Relaxed structures from a DFT study of these cases:
- a 2-atom Pd cluster on bare AlN(10-10)
- a single Pd adatom on bare AlN(10-10)
- a 3-atom Pd cluster on bare AlN(10-10)
- a 4-atom Pd cluster on bare AlN(10-10)
- a 5-atom Pd cluster on bare AlN(10-10)
- a 6-atom Pd cluster on bare AlN(10-10)

They can include metastable forms and reference structures, such as a clean host or a free molecule. Learned potentials proposed many of the starting structures, and made any amorphous part.

A slab (Al48N48Pd), relaxed in r2SCAN+rVV10 with the first 48 atoms held:
97
Lattice="10.556 0 0 -4.6852 8.7729 0 0 0 27.4" pbc="T T F"
N 8.3 0.931 2
N 0.482 2.393 2
N 3.22 3.856 2
N 5.958 5.318 2
N -1.861 6.78 2
N 0.877 8.242 2
Al 1.306 0.851 2.201
Al 4.044 2.313 2.201
Al 6.782 3.775 2.201
Al -1.037 5.237 2.201
Al 1.701 6.699 2.201
Al 4.439 8.161 2.201
Al 6.656 0.716 2.763
N 3.024 0.928 2.84
Al -1.162 2.178 2.763
N 5.762 2.39 2.84
Al 1.576 3.64 2.763
N -2.057 3.853 2.84
Al 4.313 5.102 2.763
N 0.681 5.315 2.84
Al -3.505 6.564 2.763
N 3.419 6.777 2.84
Al -0.767 8.026 2.763
N -4.399 8.239 2.84
N 6.92 0.221 4.64
N -0.898 1.683 4.64
N 1.84 3.146 4.64
N 4.577 4.608 4.64
N -3.241 6.07 4.64
N -0.503 7.532 4.64
Al -0.01 0.019 4.68
Al 2.728 1.482 4.68
Al 5.466 2.944 4.68
Al -2.352 4.406 4.68
Al 0.386 5.868 4.68
Al 3.124 7.33 4.68
Al 5.277 0.003 5.512
N 1.644 0.218 5.535
Al 8.015 1.465 5.512
N 4.381 1.681 5.535
Al 0.197 2.927 5.512
N 7.119 3.143 5.535
Al 2.935 4.389 5.512
N -0.699 4.605 5.535
Al 5.672 5.852 5.512
N 2.039 6.067 5.535
Al -2.146 7.314 5.512
N 4.776 7.529 5.535
Al 1.37 0.736 7.347
N 8.293 0.95 7.326
Al 4.104 2.2 7.344
N 0.477 2.415 7.32
Al 6.841 3.658 7.347
N 3.21 3.873 7.313
Al -0.975 5.119 7.348
N 5.943 5.334 7.32
Al 1.763 6.582 7.345
N -1.872 6.797 7.326
Al 4.503 8.044 7.348
N 0.868 8.259 7.322
Al 6.643 0.739 8.177
N 3.023 0.946 8.228
Al -1.174 2.213 8.177
N 5.747 2.401 8.228
Al 1.563 3.691 8.183
N 8.485 3.874 8.221
Al 4.278 5.141 8.183
N 0.663 5.349 8.218
Al 7.028 6.593 8.177
N 3.4 6.81 8.218
Al -0.779 8.05 8.177
N -4.409 8.264 8.221
N 6.924 0.19 10.03
N -0.883 1.658 10.02
N 1.839 3.125 9.978
N 4.595 4.597 9.978
N -3.228 6.043 10.02
N -0.479 7.511 10.03
Al 2.698 1.459 10.073
Al 5.502 2.956 10.073
Al -2.329 4.37 10.098
Al 0.436 5.816 10.107
Al 3.139 7.26 10.107
Al 5.878 8.753 10.099
Al 5.224 0.103 10.676
Al 7.96 1.573 10.655
Al 0.144 3.046 10.652
Al 5.603 5.962 10.652
Al -2.205 7.42 10.655
Al 2.922 4.412 10.847
N 1.658 0.191 10.862
N 4.381 1.682 10.887
N 7.134 3.115 10.863
N -0.688 4.587 10.861
N 2.074 6.002 10.873
N 4.785 7.51 10.862
Pd 3.778 2.811 12.513

A slab (Al48N48Pd), relaxed in PBEsol with the first 48 atoms held:
97
Lattice="10.556 0 0 -4.6852 8.7729 0 0 0 27.4" pbc="T T F"
N 8.3 0.931 2
N 0.482 2.393 2
N 3.22 3.856 2
N 5.958 5.318 2
N -1.861 6.78 2
N 0.877 8.242 2
Al 1.306 0.851 2.201
Al 4.044 2.313 2.201
Al 6.782 3.775 2.201
Al -1.037 5.237 2.201
Al 1.701 6.699 2.201
Al 4.439 8.161 2.201
Al 6.656 0.716 2.763
N 3.024 0.928 2.84
Al -1.162 2.178 2.763
N 5.762 2.39 2.84
Al 1.576 3.64 2.763
N -2.057 3.853 2.84
Al 4.313 5.102 2.763
N 0.681 5.315 2.84
Al -3.505 6.564 2.763
N 3.419 6.777 2.84
Al -0.767 8.026 2.763
N -4.399 8.239 2.84
N 6.92 0.221 4.64
N -0.898 1.683 4.64
N 1.84 3.146 4.64
N 4.577 4.608 4.64
N -3.241 6.07 4.64
N -0.503 7.532 4.64
Al -0.01 0.019 4.68
Al 2.728 1.482 4.68
Al 5.466 2.944 4.68
Al -2.352 4.406 4.68
Al 0.386 5.868 4.68
Al 3.124 7.33 4.68
Al 5.277 0.003 5.512
N 1.644 0.218 5.535
Al 8.015 1.465 5.512
N 4.381 1.681 5.535
Al 0.197 2.927 5.512
N 7.119 3.143 5.535
Al 2.935 4.389 5.512
N -0.699 4.605 5.535
Al 5.672 5.852 5.512
N 2.039 6.067 5.535
Al -2.146 7.314 5.512
N 4.776 7.529 5.535
N 8.292 0.953 7.331
N 0.477 2.416 7.324
N 3.21 3.874 7.317
N 5.941 5.334 7.324
Al 1.763 6.583 7.35
N -1.874 6.798 7.331
N 0.867 8.262 7.326
Al 1.372 0.736 7.354
Al 4.104 2.199 7.351
Al 6.84 3.656 7.354
Al -0.975 5.119 7.353
Al 4.503 8.045 7.353
Al 6.644 0.738 8.191
N 3.024 0.948 8.246
Al -1.172 2.212 8.19
N 5.745 2.401 8.246
Al 1.563 3.691 8.192
N 8.483 3.876 8.234
Al 4.278 5.141 8.193
N 0.662 5.352 8.23
Al 7.028 6.592 8.19
N 3.398 6.814 8.23
Al -0.779 8.049 8.19
N -4.409 8.265 8.234
N 6.927 0.187 10.043
N -0.879 1.655 10.033
N 1.841 3.127 9.989
N 4.592 4.596 9.989
N 7.328 6.038 10.033
N -0.478 7.507 10.043
Al 2.697 1.456 10.094
Al 5.505 2.956 10.094
Al -2.326 4.366 10.113
Al 0.438 5.812 10.121
Al 3.141 7.255 10.121
Al 5.88 8.748 10.113
Al 5.227 0.097 10.698
Al 7.961 1.573 10.671
Al 0.146 3.048 10.67
Al 5.601 5.961 10.67
Al -2.206 7.419 10.671
N 1.655 0.193 10.899
N 4.381 1.681 10.921
N 7.134 3.119 10.899
Al 2.924 4.41 10.87
N -0.69 4.592 10.896
N 2.072 6.005 10.905
N 4.782 7.514 10.896
Pd 3.786 2.796 12.514

A slab (Al48N48Pd), relaxed in rev-vdW-DF2 with the first 48 atoms held:
97
Lattice="10.556 0 0 -4.6852 8.7729 0 0 0 27.4" pbc="T T F"
N 8.3 0.931 2
N 0.482 2.393 2
N 3.22 3.856 2
N 5.958 5.318 2
N -1.861 6.78 2
N 0.877 8.242 2
Al 1.306 0.851 2.201
Al 4.044 2.313 2.201
Al 6.782 3.775 2.201
Al -1.037 5.237 2.201
Al 1.701 6.699 2.201
Al 4.439 8.161 2.201
Al 6.656 0.716 2.763
N 3.024 0.928 2.84
Al -1.162 2.178 2.763
N 5.762 2.39 2.84
Al 1.576 3.64 2.763
N -2.057 3.853 2.84
Al 4.313 5.102 2.763
N 0.681 5.315 2.84
Al -3.505 6.564 2.763
N 3.419 6.777 2.84
Al -0.767 8.026 2.763
N -4.399 8.239 2.84
N 6.92 0.221 4.64
N -0.898 1.683 4.64
N 1.84 3.146 4.64
N 4.577 4.608 4.64
N -3.241 6.07 4.64
N -0.503 7.532 4.64
Al -0.01 0.019 4.68
Al 2.728 1.482 4.68
Al 5.466 2.944 4.68
Al -2.352 4.406 4.68
Al 0.386 5.868 4.68
Al 3.124 7.33 4.68
Al 5.277 0.003 5.512
N 1.644 0.218 5.535
Al 8.015 1.465 5.512
N 4.381 1.681 5.535
Al 0.197 2.927 5.512
N 7.119 3.143 5.535
Al 2.935 4.389 5.512
N -0.699 4.605 5.535
Al 5.672 5.852 5.512
N 2.039 6.067 5.535
Al -2.146 7.314 5.512
N 4.776 7.529 5.535
N 8.291 0.952 7.336
N 0.477 2.416 7.33
N 3.209 3.875 7.324
N 5.942 5.335 7.33
N -1.873 6.799 7.336
N 0.867 8.262 7.332
Al 1.372 0.735 7.36
Al 4.104 2.199 7.356
Al 6.841 3.656 7.36
Al -0.974 5.118 7.36
Al 1.764 6.582 7.357
Al 4.503 8.043 7.36
Al 6.644 0.737 8.203
Al -1.172 2.211 8.202
Al 1.563 3.689 8.207
N 8.483 3.875 8.246
Al 4.28 5.14 8.207
N 0.663 5.351 8.244
Al 7.029 6.591 8.202
N 3.398 6.812 8.244
Al -0.778 8.048 8.203
N -4.409 8.265 8.246
N 3.024 0.948 8.255
N 5.745 2.402 8.255
N 1.844 3.126 10.01
N 4.592 4.593 10.01
N 6.926 0.188 10.062
Al 2.699 1.455 10.108
N -0.879 1.654 10.051
Al 5.504 2.953 10.108
Al -2.326 4.366 10.132
Al 0.437 5.813 10.141
N 7.329 6.038 10.051
Al 3.141 7.257 10.141
N -0.478 7.509 10.062
Al 5.88 8.748 10.132
Al 5.23 0.092 10.737
Al 7.965 1.566 10.71
Al 0.15 3.04 10.706
Al 5.605 5.953 10.706
Al -2.202 7.411 10.71
N 1.658 0.19 10.915
N 4.381 1.68 10.938
N 7.134 3.115 10.915
Al 2.926 4.406 10.905
N -0.688 4.587 10.914
N 2.073 6.003 10.924
N 4.785 7.51 10.914
Pd 3.783 2.801 12.574

A slab (Al48N48Pd2), relaxed in r2SCAN+rVV10 with the first 48 atoms held:
98
Lattice="10.556 0 0 -4.6852 8.7729 0 0 0 27.4" pbc="T T F"
N 8.3 0.931 2
N 0.482 2.393 2
N 3.22 3.856 2
N 5.958 5.318 2
N -1.861 6.78 2
N 0.877 8.242 2
Al 1.306 0.851 2.201
Al 4.044 2.313 2.201
Al 6.782 3.775 2.201
Al -1.037 5.237 2.201
Al 1.701 6.699 2.201
Al 4.439 8.161 2.201
Al 6.656 0.716 2.763
N 3.024 0.928 2.84
Al -1.162 2.178 2.763
N 5.762 2.39 2.84
Al 1.576 3.64 2.763
N -2.057 3.853 2.84
Al 4.313 5.102 2.763
N 0.681 5.315 2.84
Al -3.505 6.564 2.763
N 3.419 6.777 2.84
Al -0.767 8.026 2.763
N -4.399 8.239 2.84
N 6.92 0.221 4.64
N -0.898 1.683 4.64
N 1.84 3.146 4.64
N 4.577 4.608 4.64
N -3.241 6.07 4.64
N -0.503 7.532 4.64
Al -0.01 0.019 4.68
Al 2.728 1.482 4.68
Al 5.466 2.944 4.68
Al -2.352 4.406 4.68
Al 0.386 5.868 4.68
Al 3.124 7.33 4.68
Al 5.277 0.003 5.512
N 1.644 0.218 5.535
Al 8.015 1.465 5.512
N 4.381 1.681 5.535
Al 0.197 2.927 5.512
N 7.119 3.143 5.535
Al 2.935 4.389 5.512
N -0.699 4.605 5.535
Al 5.672 5.852 5.512
N 2.039 6.067 5.535
Al -2.146 7.314 5.512
N 4.776 7.529 5.535
Al 1.37 0.736 7.346
N 8.287 0.949 7.325
Al 4.109 2.198 7.349
N 0.475 2.414 7.325
Al 6.843 3.665 7.343
N 3.217 3.879 7.325
Al -0.979 5.125 7.343
N 5.95 5.338 7.31
Al 1.76 6.582 7.349
N -1.874 6.797 7.31
Al 4.499 8.045 7.346
N 0.859 8.257 7.325
Al 6.638 0.735 8.18
N 3.009 0.961 8.221
Al -1.169 2.192 8.178
N 5.763 2.41 8.23
Al 1.569 3.666 8.18
N -2.059 3.857 8.231
Al 4.308 5.152 8.189
N 0.664 5.324 8.23
Al -3.535 6.62 8.178
N 3.4 6.807 8.221
Al -0.805 8.058 8.189
N -4.423 8.284 8.214
N -3.237 6.063 9.934
N 6.942 0.194 10.033
N -0.883 1.655 10.041
N 1.85 3.112 10.032
Al -2.361 4.424 10.045
N 4.586 4.583 9.993
N -0.488 7.511 9.995
Al 2.744 1.408 10.11
Al 5.439 2.912 10.077
Al 0.427 5.873 10.077
Al 3.176 7.276 10.11
Al -4.649 8.706 10.113
Al 5.212 0.101 10.657
Al 7.966 1.551 10.676
Al 0.153 3.016 10.675
Al 2.891 4.498 10.657
Al 5.678 5.887 10.835
Al -2.178 7.329 10.836
N 1.675 0.155 10.872
N 4.396 1.651 10.869
N 7.126 3.131 10.885
N -0.693 4.593 10.885
N 2.055 6.037 10.867
N 4.811 7.467 10.872
Pd 6.642 4.357 12.526
Pd -1.454 5.673 12.524

A slab (Al48N48Pd2), relaxed in PBEsol with the first 48 atoms held:
98
Lattice="10.556 0 0 -4.6852 8.7729 0 0 0 27.4" pbc="T T F"
N 8.3 0.931 2
N 0.482 2.393 2
N 3.22 3.856 2
N 5.958 5.318 2
N -1.861 6.78 2
N 0.877 8.242 2
Al 1.306 0.851 2.201
Al 4.044 2.313 2.201
Al 6.782 3.775 2.201
Al -1.037 5.237 2.201
Al 1.701 6.699 2.201
Al 4.439 8.161 2.201
Al 6.656 0.716 2.763
N 3.024 0.928 2.84
Al -1.162 2.178 2.763
N 5.762 2.39 2.84
Al 1.576 3.64 2.763
N -2.057 3.853 2.84
Al 4.313 5.102 2.763
N 0.681 5.315 2.84
Al -3.505 6.564 2.763
N 3.419 6.777 2.84
Al -0.767 8.026 2.763
N -4.399 8.239 2.84
N 6.92 0.221 4.64
N -0.898 1.683 4.64
N 1.84 3.146 4.64
N 4.577 4.608 4.64
N -3.241 6.07 4.64
N -0.503 7.532 4.64
Al -0.01 0.019 4.68
Al 2.728 1.482 4.68
Al 5.466 2.944 4.68
Al -2.352 4.406 4.68
Al 0.386 5.868 4.68
Al 3.124 7.33 4.68
Al 5.277 0.003 5.512
N 1.644 0.218 5.535
Al 8.015 1.465 5.512
N 4.381 1.681 5.535
Al 0.197 2.927 5.512
N 7.119 3.143 5.535
Al 2.935 4.389 5.512
N -0.699 4.605 5.535
Al 5.672 5.852 5.512
N 2.039 6.067 5.535
Al -2.146 7.314 5.512
N 4.776 7.529 5.535
N 8.286 0.949 7.329
N 0.475 2.415 7.329
N 3.218 3.88 7.33
N 5.95 5.339 7.313
N -1.874 6.797 7.314
N 0.858 8.257 7.33
Al 1.37 0.736 7.351
Al 4.11 2.197 7.355
Al 6.845 3.664 7.35
Al -0.98 5.123 7.35
Al 1.76 6.58 7.355
Al 4.498 8.044 7.351
Al 6.638 0.733 8.191
N 3.008 0.962 8.235
Al -1.168 2.189 8.19
N 5.764 2.412 8.245
Al 1.571 3.664 8.191
Al 4.309 5.151 8.199
N 0.663 5.325 8.245
Al -3.536 6.622 8.185
N 3.399 6.809 8.234
Al -0.806 8.057 8.2
N -4.425 8.287 8.226
N -2.06 3.858 8.25
N -3.24 6.068 9.941
N 6.941 0.19 10.045
N 1.853 3.111 10.044
N 4.589 4.586 10.007
N -0.491 7.51 10.008
Al 2.746 1.405 10.125
N -0.881 1.651 10.052
Al 5.438 2.91 10.095
Al -2.363 4.427 10.066
Al 0.43 5.873 10.095
Al 3.177 7.273 10.125
Al -4.646 8.702 10.127
Al 5.209 0.102 10.673
Al 7.968 1.546 10.694
Al 0.156 3.011 10.694
Al 2.89 4.501 10.673
N 1.672 0.161 10.906
N 4.393 1.656 10.905
N 7.124 3.13 10.917
N -0.691 4.593 10.917
Al 5.68 5.888 10.858
N 2.053 6.044 10.905
Al -2.181 7.328 10.858
N 4.808 7.473 10.906
Pd 6.669 4.354 12.522
Pd -1.463 5.65 12.521

A slab (Al48N48Pd2), relaxed in rev-vdW-DF2 with the first 48 atoms held:
98
Lattice="10.556 0 0 -4.6852 8.7729 0 0 0 27.4" pbc="T T F"
N 8.3 0.931 2
N 0.482 2.393 2
N 3.22 3.856 2
N 5.958 5.318 2
N -1.861 6.78 2
N 0.877 8.242 2
Al 1.306 0.851 2.201
Al 4.044 2.313 2.201
Al 6.782 3.775 2.201
Al -1.037 5.237 2.201
Al 1.701 6.699 2.201
Al 4.439 8.161 2.201
Al 6.656 0.716 2.763
N 3.024 0.928 2.84
Al -1.162 2.178 2.763
N 5.762 2.39 2.84
Al 1.576 3.64 2.763
N -2.057 3.853 2.84
Al 4.313 5.102 2.763
N 0.681 5.315 2.84
Al -3.505 6.564 2.763
N 3.419 6.777 2.84
Al -0.767 8.026 2.763
N -4.399 8.239 2.84
N 6.92 0.221 4.64
N -0.898 1.683 4.64
N 1.84 3.146 4.64
N 4.577 4.608 4.64
N -3.241 6.07 4.64
N -0.503 7.532 4.64
Al -0.01 0.019 4.68
Al 2.728 1.482 4.68
Al 5.466 2.944 4.68
Al -2.352 4.406 4.68
Al 0.386 5.868 4.68
Al 3.124 7.33 4.68
Al 5.277 0.003 5.512
N 1.644 0.218 5.535
Al 8.015 1.465 5.512
N 4.381 1.681 5.535
Al 0.197 2.927 5.512
N 7.119 3.143 5.535
Al 2.935 4.389 5.512
N -0.699 4.605 5.535
Al 5.672 5.852 5.512
N 2.039 6.067 5.535
Al -2.146 7.314 5.512
N 4.776 7.529 5.535
N 8.287 0.95 7.335
N 0.474 2.415 7.335
N 3.217 3.88 7.335
N 5.95 5.34 7.32
N -1.875 6.798 7.321
N 0.858 8.258 7.335
Al 1.37 0.735 7.358
Al 4.11 2.197 7.361
Al 6.844 3.664 7.356
Al -0.979 5.123 7.356
Al 1.761 6.58 7.361
Al 4.499 8.043 7.358
Al 6.639 0.733 8.203
N 3.008 0.962 8.247
Al -1.168 2.189 8.202
Al 1.57 3.664 8.203
Al 4.309 5.15 8.212
Al -3.534 6.618 8.203
N 3.4 6.809 8.247
Al -0.804 8.056 8.212
N -4.424 8.285 8.241
N 5.763 2.412 8.255
N -2.06 3.859 8.259
N 0.663 5.325 8.255
N 4.59 4.585 10.024
N -3.238 6.064 9.968
N -0.491 7.509 10.025
N 6.942 0.191 10.063
Al 2.746 1.406 10.144
N -0.882 1.653 10.072
Al 5.441 2.909 10.11
N 1.853 3.111 10.063
Al -2.361 4.423 10.081
Al 0.428 5.87 10.11
Al 3.176 7.274 10.144
Al -4.648 8.704 10.148
Al 5.212 0.095 10.71
Al 7.971 1.541 10.733
Al 0.159 3.006 10.733
Al 2.895 4.494 10.71
N 1.674 0.159 10.926
N 4.396 1.654 10.919
N 7.126 3.131 10.937
N -0.692 4.593 10.937
Al 5.68 5.883 10.89
N 2.053 6.04 10.919
Al -2.176 7.325 10.89
N 4.809 7.471 10.926
Pd 6.642 4.347 12.59
Pd -1.441 5.668 12.589

A slab (Al48N48Pd3, net moment 2 μB), relaxed in r2SCAN+rVV10 with the first 48 atoms held:
99
Lattice="10.556 0 0 -4.6852 8.7729 0 0 0 27.4" pbc="T T F"
N 8.3 0.931 2
N 0.482 2.393 2
N 3.22 3.856 2
N 5.958 5.318 2
N -1.861 6.78 2
N 0.877 8.242 2
Al 1.306 0.851 2.201
Al 4.044 2.313 2.201
Al 6.782 3.775 2.201
Al -1.037 5.237 2.201
Al 1.701 6.699 2.201
Al 4.439 8.161 2.201
Al 6.656 0.716 2.763
N 3.024 0.928 2.84
Al -1.162 2.178 2.763
N 5.762 2.39 2.84
Al 1.576 3.64 2.763
N -2.057 3.853 2.84
Al 4.313 5.102 2.763
N 0.681 5.315 2.84
Al -3.505 6.564 2.763
N 3.419 6.777 2.84
Al -0.767 8.026 2.763
N -4.399 8.239 2.84
N 6.92 0.221 4.64
N -0.898 1.683 4.64
N 1.84 3.146 4.64
N 4.577 4.608 4.64
N -3.241 6.07 4.64
N -0.503 7.532 4.64
Al -0.01 0.019 4.68
Al 2.728 1.482 4.68
Al 5.466 2.944 4.68
Al -2.352 4.406 4.68
Al 0.386 5.868 4.68
Al 3.124 7.33 4.68
Al 5.277 0.003 5.512
N 1.644 0.218 5.535
Al 8.015 1.465 5.512
N 4.381 1.681 5.535
Al 0.197 2.927 5.512
N 7.119 3.143 5.535
Al 2.935 4.389 5.512
N -0.699 4.605 5.535
Al 5.672 5.852 5.512
N 2.039 6.067 5.535
Al -2.146 7.314 5.512
N 4.776 7.529 5.535
Al 1.363 0.741 7.34
N 8.288 0.949 7.303
N 0.475 2.413 7.303
Al 6.838 3.656 7.344
N 3.198 3.87 7.332
Al -0.969 5.124 7.343
N 5.94 5.331 7.324
N -1.862 6.802 7.324
Al 4.498 8.053 7.34
N 0.877 8.268 7.333
Al 4.104 2.196 7.353
Al 1.765 6.584 7.353
Al 6.659 0.764 8.205
N 3.003 0.942 8.236
Al -1.189 2.229 8.158
N 5.745 2.419 8.232
Al 1.534 3.664 8.206
N -2.079 3.895 8.2
Al 4.29 5.124 8.183
N 0.666 5.344 8.233
Al -3.513 6.579 8.165
N 3.419 6.802 8.236
Al -0.772 8.057 8.182
N -4.399 8.239 8.215
N -0.886 1.661 9.883
Al -0.013 0.025 10.023
N 6.946 0.217 10.03
N 1.829 3.122 10.03
N 4.585 4.579 10.034
N -3.228 6.046 10.016
N -0.484 7.51 10.034
Al 2.757 1.482 10.085
Al 5.505 2.896 10.116
Al -2.319 4.344 10.073
Al 0.404 5.81 10.117
Al 3.107 7.306 10.085
Al 5.237 0.124 10.669
Al 2.857 4.489 10.672
Al 5.63 5.926 10.67
Al -2.184 7.389 10.67
N 1.654 0.185 10.89
Al 8.055 1.538 10.86
N 4.387 1.659 10.879
Al 0.113 2.936 10.859
N 7.147 3.125 10.872
N -0.7 4.572 10.873
N 2.054 6.049 10.879
N 4.799 7.501 10.89
Pd 9.093 0.012 12.553
Pd 0.81 1.222 12.554
Pd -1.457 2.731 12.772

A slab (Al48N48Pd3, net moment 2 μB), relaxed in r2SCAN+rVV10 with the first 48 atoms held:
99
Lattice="10.556 0 0 -4.6852 8.7729 0 0 0 27.4" pbc="T T F"
N 8.3 0.931 2
N 0.482 2.393 2
N 3.22 3.856 2
N 5.958 5.318 2
N -1.861 6.78 2
N 0.877 8.242 2
Al 1.306 0.851 2.201
Al 4.044 2.313 2.201
Al 6.782 3.775 2.201
Al -1.037 5.237 2.201
Al 1.701 6.699 2.201
Al 4.439 8.161 2.201
Al 6.656 0.716 2.763
N 3.024 0.928 2.84
Al -1.162 2.178 2.763
N 5.762 2.39 2.84
Al 1.576 3.64 2.763
N -2.057 3.853 2.84
Al 4.313 5.102 2.763
N 0.681 5.315 2.84
Al -3.505 6.564 2.763
N 3.419 6.777 2.84
Al -0.767 8.026 2.763
N -4.399 8.239 2.84
N 6.92 0.221 4.64
N -0.898 1.683 4.64
N 1.84 3.146 4.64
N 4.577 4.608 4.64
N -3.241 6.07 4.64
N -0.503 7.532 4.64
Al -0.01 0.019 4.68
Al 2.728 1.482 4.68
Al 5.466 2.944 4.68
Al -2.352 4.406 4.68
Al 0.386 5.868 4.68
Al 3.124 7.33 4.68
Al 5.277 0.003 5.512
N 1.644 0.218 5.535
Al 8.015 1.465 5.512
N 4.381 1.681 5.535
Al 0.197 2.927 5.512
N 7.119 3.143 5.535
Al 2.935 4.389 5.512
N -0.699 4.605 5.535
Al 5.672 5.852 5.512
N 2.039 6.067 5.535
Al -2.146 7.314 5.512
N 4.776 7.529 5.535
Al 1.365 0.738 7.345
N 8.295 0.954 7.327
Al 4.105 2.201 7.345
N 0.472 2.414 7.318
Al 6.842 3.66 7.345
N 3.208 3.875 7.318
Al -0.976 5.12 7.34
N 5.941 5.335 7.327
Al 1.765 6.584 7.34
N -1.873 6.795 7.325
Al 4.5 8.047 7.345
N 0.871 8.261 7.325
Al 6.641 0.756 8.179
N 3.013 0.948 8.207
Al -1.166 2.213 8.196
N 5.75 2.417 8.219
Al 1.561 3.667 8.191
N -2.067 3.879 8.222
Al 4.286 5.125 8.197
N 0.668 5.339 8.213
Al 7.025 6.599 8.179
N 3.403 6.8 8.222
Al -0.787 8.064 8.17
N 6.141 8.263 8.219
N 6.938 0.203 10.023
N -0.878 1.663 10.025
N 1.856 3.115 9.981
N 4.583 4.579 10.025
Al 0.401 5.839 10.043
N 7.32 6.045 10.023
N -0.49 7.508 10.014
Al 2.744 1.452 10.079
Al 5.485 2.913 10.098
Al 8.196 4.363 10.075
Al 3.163 7.312 10.075
Al 5.876 8.76 10.098
Al 5.214 0.126 10.65
Al -2.213 7.435 10.65
Al 7.968 1.583 10.671
Al 5.601 5.956 10.672
N 1.653 0.204 10.849
N 4.388 1.665 10.849
Al 0.205 2.966 10.793
Al 2.898 4.404 10.793
N -0.696 4.586 10.818
N 2.053 6.054 10.818
N 7.131 3.122 10.87
N 4.787 7.508 10.87
Pd -0.147 4.154 12.83
Pd 2.103 5.354 12.83
Pd 1.665 3.466 14.471

A slab (Al48N48Pd3), relaxed in r2SCAN+rVV10 with the first 48 atoms held:
99
Lattice="10.556 0 0 -4.6852 8.7729 0 0 0 27.4" pbc="T T F"
N 8.3 0.931 2
N 0.482 2.393 2
N 3.22 3.856 2
N 5.958 5.318 2
N -1.861 6.78 2
N 0.877 8.242 2
Al 1.306 0.851 2.201
Al 4.044 2.313 2.201
Al 6.782 3.775 2.201
Al -1.037 5.237 2.201
Al 1.701 6.699 2.201
Al 4.439 8.161 2.201
Al 6.656 0.716 2.763
N 3.024 0.928 2.84
Al -1.162 2.178 2.763
N 5.762 2.39 2.84
Al 1.576 3.64 2.763
N -2.057 3.853 2.84
Al 4.313 5.102 2.763
N 0.681 5.315 2.84
Al -3.505 6.564 2.763
N 3.419 6.777 2.84
Al -0.767 8.026 2.763
N -4.399 8.239 2.84
N 6.92 0.221 4.64
N -0.898 1.683 4.64
N 1.84 3.146 4.64
N 4.577 4.608 4.64
N -3.241 6.07 4.64
N -0.503 7.532 4.64
Al -0.01 0.019 4.68
Al 2.728 1.482 4.68
Al 5.466 2.944 4.68
Al -2.352 4.406 4.68
Al 0.386 5.868 4.68
Al 3.124 7.33 4.68
Al 5.277 0.003 5.512
N 1.644 0.218 5.535
Al 8.015 1.465 5.512
N 4.381 1.681 5.535
Al 0.197 2.927 5.512
N 7.119 3.143 5.535
Al 2.935 4.389 5.512
N -0.699 4.605 5.535
Al 5.672 5.852 5.512
N 2.039 6.067 5.535
Al -2.146 7.314 5.512
N 4.776 7.529 5.535
N 8.293 0.952 7.326
Al 4.105 2.201 7.347
N 0.479 2.416 7.33
Al 6.839 3.661 7.344
N 3.207 3.872 7.304
Al -0.976 5.119 7.35
N 5.947 5.336 7.301
Al 1.759 6.582 7.345
N -1.873 6.799 7.318
Al 4.501 8.051 7.341
N 0.865 8.259 7.328
Al 1.371 0.737 7.354
Al 6.647 0.734 8.179
N 3.022 0.949 8.237
Al -1.169 2.205 8.183
N 5.76 2.395 8.234
Al 1.574 3.687 8.201
N 8.482 3.86 8.229
Al 4.284 5.149 8.162
N 0.664 5.344 8.222
Al 7.021 6.594 8.174
N 3.402 6.824 8.216
Al -0.786 8.047 8.187
N 6.133 8.267 8.235
N 4.577 4.597 9.897
N 6.939 0.194 10.045
N 9.669 1.648 10.044
N 1.855 3.128 10.012
N -3.215 6.055 9.957
N -0.485 7.505 10.038
Al 2.709 1.455 10.097
Al 5.458 2.961 10.059
Al -2.317 4.405 10.081
Al 0.432 5.814 10.11
Al 3.13 7.239 10.091
Al -4.656 8.742 10.11
Al 5.225 0.093 10.682
Al 7.959 1.577 10.676
Al 0.156 3.042 10.668
Al -2.214 7.401 10.672
Al 5.674 5.809 10.791
N 1.663 0.185 10.88
N 4.39 1.665 10.893
N 7.122 3.138 10.907
Al 2.96 4.438 10.862
N -0.688 4.578 10.867
N 2.065 6.01 10.874
N 4.803 7.455 10.873
Pd 4.059 3.019 12.512
Pd 6.407 4.429 12.54
Pd 4.83 6.852 12.849
